Relaxed structures: NbVO5

In NbVO5, one V atom in 4 was replaced by Al or Ga. All runs used one cell of 28 atoms, in which the atoms and the lattice relaxed.

Al substituting for V in NbVO5 (Pnma), 1 in 4, spin-polarized, relaxed in r2SCAN:
28
Lattice="0 5.5725 0 -0.0222 0 6.9768 11.9573 0 -0.0379" pbc="T T T"
V 7.858 4.179 0.215
O 2.449 1.393 0.256
Nb 0.783 1.393 1.021
O 7.497 2.809 1.134
O 7.497 5.55 1.134
O 5.157 1.393 1.226
O 10.99 1.393 2.152
Nb 6.592 1.393 2.421
O 1.373 2.799 2.395
O 1.373 5.56 2.395
O 8.455 1.393 3.253
V 1.799 4.179 3.265
O 6.009 2.794 3.54
O 3.516 4.179 3.533
O 6.009 5.565 3.54
V 10.128 1.393 3.591
O 10.527 2.791 4.504
O 10.527 5.567 4.504
Nb 5.054 4.179 4.732
O 0.974 4.179 4.754
O 4.459 0.002 5.8
O 4.459 2.784 5.8
O 6.836 4.179 5.814
Nb 11.23 4.179 5.8
O 9.501 4.179 6.714
Al 4.113 1.393 6.791
O 11.93 2.787 6.899
O 11.93 5.571 6.899

Al substituting for V in NbVO5 (Pnma), 1 in 4, spin-polarized, relaxed in r2SCAN+rVV10:
28
Lattice="0 5.5597 0 -0.0343 0 6.9471 11.9278 0 -0.0586" pbc="T T T"
V 7.851 4.17 0.206
O 2.445 1.39 0.284
Nb 0.766 1.39 1.025
O 7.503 2.798 1.129
O 7.503 5.541 1.129
O 5.166 1.39 1.2
O 10.901 1.39 2.068
Nb 6.585 1.39 2.419
O 1.315 2.787 2.417
O 1.315 5.552 2.417
O 8.421 1.39 3.272
V 1.779 4.17 3.261
V 10.107 1.39 3.539
O 5.99 2.791 3.525
O 3.51 4.17 3.452
O 5.99 5.549 3.525
O 10.542 2.791 4.431
O 10.542 5.549 4.431
Nb 5.013 4.17 4.677
O 1.025 4.17 4.782
Nb 11.205 4.17 5.737
O 4.41 0.003 5.754
O 4.41 2.777 5.754
O 6.782 4.17 5.799
O 9.465 4.17 6.639
Al 4.084 1.39 6.756
O 11.889 2.782 6.849
O 11.889 5.558 6.849

Ga substituting for V in NbVO5 (Pnma), 1 in 4, spin-polarized, relaxed in r2SCAN:
28
Lattice="0 5.5855 0 -0.0255 0 7.003 12.0103 0 -0.0433" pbc="T T T"
V 7.908 4.189 0.218
O 2.405 1.396 0.287
Nb 0.738 1.396 1.034
O 7.56 2.814 1.14
O 7.56 5.564 1.14
O 5.231 1.396 1.283
O 11.022 1.396 2.153
O 1.339 2.812 2.415
O 1.339 5.566 2.415
Nb 6.665 1.396 2.47
O 8.511 1.396 3.283
V 1.783 4.189 3.272
O 3.523 4.189 3.483
V 10.189 1.396 3.61
O 6.077 2.807 3.57
O 6.077 5.572 3.57
O 10.597 2.796 4.51
O 10.597 5.583 4.51
Nb 5.059 4.189 4.657
O 0.987 4.189 4.782
O 4.463 2.818 5.762
Nb 11.288 4.189 5.81
O 4.463 5.56 5.762
O 6.823 4.189 5.881
O 9.526 4.189 6.689
Ga 4.131 1.396 6.838
O 11.955 2.797 6.926
O 11.955 5.581 6.926

Ga substituting for V in NbVO5 (Pnma), 1 in 4, spin-polarized, relaxed in r2SCAN+rVV10:
28
Lattice="0 5.5712 0 -0.0355 0 6.9726 11.9791 0 -0.0604" pbc="T T T"
V 7.893 4.178 0.209
O 2.399 1.393 0.307
Nb 0.728 1.393 1.041
O 7.56 2.802 1.133
O 7.56 5.555 1.133
O 5.224 1.393 1.266
O 10.934 1.393 2.077
O 1.289 2.799 2.436
O 1.289 5.558 2.436
Nb 6.652 1.393 2.458
O 8.477 1.393 3.305
V 1.769 4.178 3.271
O 3.518 4.178 3.409
V 10.164 1.393 3.564
O 6.06 2.803 3.553
O 6.06 5.554 3.553
O 10.607 2.794 4.444
O 10.607 5.562 4.444
Nb 5.034 4.178 4.599
O 1.034 4.178 4.805
O 4.418 2.813 5.719
O 4.418 5.543 5.719
Nb 11.259 4.178 5.759
O 6.776 4.178 5.86
O 9.49 4.178 6.619
Ga 4.104 1.393 6.802
O 11.914 2.79 6.881
O 11.914 5.566 6.881
